Relaxed structures from a DFT study of these cases, among others:
- an antiparallel bilayer of BN in Ab Ba stacking; sites lettered from the bottom, anions in capitals
- an antiparallel bilayer of BN in Ab Cb stacking; sites lettered from the bottom, anions in capitals
- an antiparallel bilayer of BN midway between Ab Ba and Ab Cb stacking; sites lettered from the bottom, anions in capitals
- an antiparallel bilayer of BN in Ab Ac stacking; sites lettered from the bottom, anions in capitals
- an antiparallel bilayer of BN sliding from Ab Ba to Ab Cb stacking; sites lettered from the bottom, anions in capitals
- an antiparallel bilayer of BN with its upper layer shifted 1/6 of the cell's long diagonal from Ab Ac stacking; sites lettered from the bottom, anions in capitals
- an antiparallel bilayer of BN with its upper layer shifted 5/12 of the cell's long diagonal from Ab Ac stacking; sites lettered from the bottom, anions in capitals
- an antiparallel bilayer of BN with its upper layer shifted 7/12 of the cell's long diagonal from Ab Ac stacking; sites lettered from the bottom, anions in capitals

They can include metastable forms, forms that only their symmetry keeps from distorting, and reference structures, such as a clean host or a free molecule. Many lattices were held, and may come from another functional.

A free-standing sheet (2 B and 2 N atoms), relaxed in r2SCAN+rVV10:
4
Lattice="2.1632 -1.2489 0 2.1632 1.2489 0 0 0 18" pbc="T T F"
N 0 0 7.227
B 1.442 0 7.229
N 0 0 10.773
B 2.884 0 10.771

A free-standing sheet (2 B and 2 N atoms), relaxed in r2SCAN+rVV10 with the layers' lateral shift held:
4
Lattice="2.1632 -1.2489 0 2.1632 1.2489 0 0 0 18" pbc="T T F"
N 0 0 7.286
B 1.442 0 7.288
N 0.721 0 10.714
B 3.605 0 10.712

A free-standing sheet (2 B and 2 N atoms), relaxed in r2SCAN+rVV10:
4
Lattice="2.1632 -1.2489 0 2.1632 1.2489 0 0 0 18" pbc="T T F"
N 0 0 7.348
B 1.442 0 7.35
B 0 0 10.65
N 1.442 0 10.652

A free-standing sheet (2 B and 2 N atoms), relaxed in r2SCAN+rVV10 with the layers' lateral shift held:
4
Lattice="2.1632 -1.2489 0 2.1632 1.2489 0 0 0 18" pbc="T T F"
N 0 0 7.337
B 1.442 0 7.339
B 0.361 0 10.661
N 1.803 0 10.663

A free-standing sheet (2 B and 2 N atoms), relaxed in r2SCAN+rVV10 with the layers' lateral shift held:
4
Lattice="2.1632 -1.2489 0 2.1632 1.2489 0 0 0 18" pbc="T T F"
N 0 0 7.325
B 1.442 0 7.326
B 0.721 0 10.674
N 2.163 0 10.675

A free-standing sheet (2 B and 2 N atoms), relaxed in r2SCAN+rVV10 with the layers' lateral shift held:
4
Lattice="2.1632 -1.2489 0 2.1632 1.2489 0 0 0 18" pbc="T T F"
N 0 0 7.327
B 1.442 0 7.328
B 1.081 0 10.672
N 2.524 0 10.673

A free-standing sheet (2 B and 2 N atoms), relaxed in r2SCAN+rVV10:
4
Lattice="2.1632 -1.2489 0 2.1632 1.2489 0 0 0 18" pbc="T T F"
N 0 0 7.333
B 1.442 0 7.334
B 1.442 0 10.666
N 2.884 0 10.667

A free-standing sheet (2 B and 2 N atoms), relaxed in r2SCAN+rVV10 with the layers' lateral shift held:
4
Lattice="2.1632 -1.2489 0 2.1632 1.2489 0 0 0 18" pbc="T T F"
N 0 0 7.282
B 1.442 0 7.284
B 2.164 0 10.716
N 3.605 0 10.718

A free-standing sheet (2 B and 2 N atoms), relaxed in rev-vdW-DF2:
4
Lattice="2.1726 -1.2544 0 2.1726 1.2544 0 0 0 18" pbc="T T F"
N 0 0 7.234
B 1.448 0 7.234
N 0 0 10.766
B 2.897 0 10.766

A free-standing sheet (2 B and 2 N atoms), relaxed in rev-vdW-DF2 with the layers' lateral shift held:
4
Lattice="2.1726 -1.2544 0 2.1726 1.2544 0 0 0 18" pbc="T T F"
N 0 0 7.291
B 1.449 0 7.291
N 0.724 0 10.709
B 3.621 0 10.709

A free-standing sheet (2 B and 2 N atoms), relaxed in rev-vdW-DF2:
4
Lattice="2.1726 -1.2544 0 2.1726 1.2544 0 0 0 18" pbc="T T F"
N 0 0 7.35
B 1.448 0 7.352
B 0 0 10.648
N 1.448 0 10.65

A free-standing sheet (2 B and 2 N atoms), relaxed in rev-vdW-DF2 with the layers' lateral shift held:
4
Lattice="2.1726 -1.2544 0 2.1726 1.2544 0 0 0 18" pbc="T T F"
N 0 0 7.34
B 1.448 0 7.341
B 0.362 0 10.659
N 1.811 0 10.66

A free-standing sheet (2 B and 2 N atoms), relaxed in rev-vdW-DF2 with the layers' lateral shift held:
4
Lattice="2.1726 -1.2544 0 2.1726 1.2544 0 0 0 18" pbc="T T F"
N 0 0 7.33
B 1.449 0 7.331
B 0.724 0 10.669
N 2.173 0 10.67

A free-standing sheet (2 B and 2 N atoms), relaxed in rev-vdW-DF2 with the layers' lateral shift held:
4
Lattice="2.1726 -1.2544 0 2.1726 1.2544 0 0 0 18" pbc="T T F"
N 0 0 7.333
B 1.449 0 7.334
B 1.086 0 10.666
N 2.535 0 10.667

A free-standing sheet (2 B and 2 N atoms), relaxed in rev-vdW-DF2:
4
Lattice="2.1726 -1.2544 0 2.1726 1.2544 0 0 0 18" pbc="T T F"
N 0 0 7.34
B 1.448 0 7.341
B 1.448 0 10.659
N 2.897 0 10.66

A free-standing sheet (2 B and 2 N atoms), relaxed in rev-vdW-DF2 with the layers' lateral shift held:
4
Lattice="2.1726 -1.2544 0 2.1726 1.2544 0 0 0 18" pbc="T T F"
N 0 0 7.288
B 1.448 0 7.289
B 2.173 0 10.711
N 3.621 0 10.712

A free-standing sheet (2 B and 2 N atoms), relaxed in optB86b-vdW:
4
Lattice="2.1739 -1.2551 0 2.1739 1.2551 0 0 0 18" pbc="T T F"
N 0 0 7.242
B 1.449 0 7.243
N 0 0 10.758
B 2.899 0 10.757

A free-standing sheet (2 B and 2 N atoms), relaxed in optB86b-vdW with the layers' lateral shift held:
4
Lattice="2.1739 -1.2551 0 2.1739 1.2551 0 0 0 18" pbc="T T F"
N 0 0 7.299
B 1.449 0 7.3
N 0.725 0 10.701
B 3.623 0 10.7

A free-standing sheet (2 B and 2 N atoms), relaxed in optB86b-vdW:
4
Lattice="2.1739 -1.2551 0 2.1739 1.2551 0 0 0 18" pbc="T T F"
N 0 0 7.359
B 1.449 0 7.36
B 0 0 10.64
N 1.449 0 10.641

A free-standing sheet (2 B and 2 N atoms), relaxed in optB86b-vdW with the layers' lateral shift held:
4
Lattice="2.1739 -1.2551 0 2.1739 1.2551 0 0 0 18" pbc="T T F"
N 0 0 7.349
B 1.449 0 7.35
B 0.362 0 10.65
N 1.812 0 10.651

A free-standing sheet (2 B and 2 N atoms), relaxed in optB86b-vdW with the layers' lateral shift held:
4
Lattice="2.1739 -1.2551 0 2.1739 1.2551 0 0 0 18" pbc="T T F"
N 0 0 7.338
B 1.449 0 7.339
B 0.725 0 10.661
N 2.174 0 10.662

A free-standing sheet (2 B and 2 N atoms), relaxed in optB86b-vdW with the layers' lateral shift held:
4
Lattice="2.1739 -1.2551 0 2.1739 1.2551 0 0 0 18" pbc="T T F"
N 0 0 7.342
B 1.449 0 7.343
B 1.087 0 10.657
N 2.536 0 10.658

A free-standing sheet (2 B and 2 N atoms), relaxed in optB86b-vdW:
4
Lattice="2.1739 -1.2551 0 2.1739 1.2551 0 0 0 18" pbc="T T F"
N 0 0 7.349
B 1.449 0 7.35
B 1.449 0 10.65
N 2.899 0 10.651

A free-standing sheet (2 B and 2 N atoms), relaxed in optB86b-vdW with the layers' lateral shift held:
4
Lattice="2.1739 -1.2551 0 2.1739 1.2551 0 0 0 18" pbc="T T F"
N 0 0 7.297
B 1.449 0 7.297
B 2.174 0 10.703
N 3.623 0 10.703

A free-standing sheet (2 B and 2 N atoms), relaxed in LDA:
4
Lattice="2.156 -1.2447 0 2.156 1.2447 0 0 0 18" pbc="T T F"
N 0 0 7.229
B 1.437 0 7.231
N 0 0 10.771
B 2.875 0 10.769

A free-standing sheet (2 B and 2 N atoms), relaxed in LDA with the layers' lateral shift held:
4
Lattice="2.156 -1.2447 0 2.156 1.2447 0 0 0 18" pbc="T T F"
N 0 0 7.301
B 1.437 0 7.303
N 0.719 0 10.699
B 3.593 0 10.697

A free-standing sheet (2 B and 2 N atoms), relaxed in LDA:
4
Lattice="2.156 -1.2447 0 2.156 1.2447 0 0 0 18" pbc="T T F"
N 0 0 7.375
B 1.437 0 7.378
B 0 0 10.622
N 1.437 0 10.625

A free-standing sheet (2 B and 2 N atoms), relaxed in LDA with the layers' lateral shift held:
4
Lattice="2.156 -1.2447 0 2.156 1.2447 0 0 0 18" pbc="T T F"
N 0 0 7.363
B 1.437 0 7.365
B 0.359 0 10.635
N 1.797 0 10.637

A free-standing sheet (2 B and 2 N atoms), relaxed in LDA with the layers' lateral shift held:
4
Lattice="2.156 -1.2447 0 2.156 1.2447 0 0 0 18" pbc="T T F"
N 0 0 7.352
B 1.437 0 7.354
B 0.718 0 10.646
N 2.156 0 10.648

A free-standing sheet (2 B and 2 N atoms), relaxed in LDA with the layers' lateral shift held:
4
Lattice="2.156 -1.2447 0 2.156 1.2447 0 0 0 18" pbc="T T F"
N 0 0 7.359
B 1.438 0 7.361
B 1.078 0 10.639
N 2.515 0 10.641

A free-standing sheet (2 B and 2 N atoms), relaxed in LDA:
4
Lattice="2.156 -1.2447 0 2.156 1.2447 0 0 0 18" pbc="T T F"
N 0 0 7.368
B 1.437 0 7.37
B 1.437 0 10.63
N 2.875 0 10.632

A free-standing sheet (2 B and 2 N atoms), relaxed in LDA with the layers' lateral shift held:
4
Lattice="2.156 -1.2447 0 2.156 1.2447 0 0 0 18" pbc="T T F"
N 0 0 7.3
B 1.437 0 7.301
B 2.156 0 10.699
N 3.593 0 10.7

A free-standing sheet (2 B and 2 N atoms), relaxed in r2SCAN+rVV10 with the layers' lateral shift held:
4
Lattice="2.1632 -1.2489 0 2.1632 1.2489 0 0 0 18" pbc="T T F"
N 2.163 -1.249 7.309
B 1.442 0 7.311
B 0.721 0.313 10.689
N 2.163 0.312 10.691
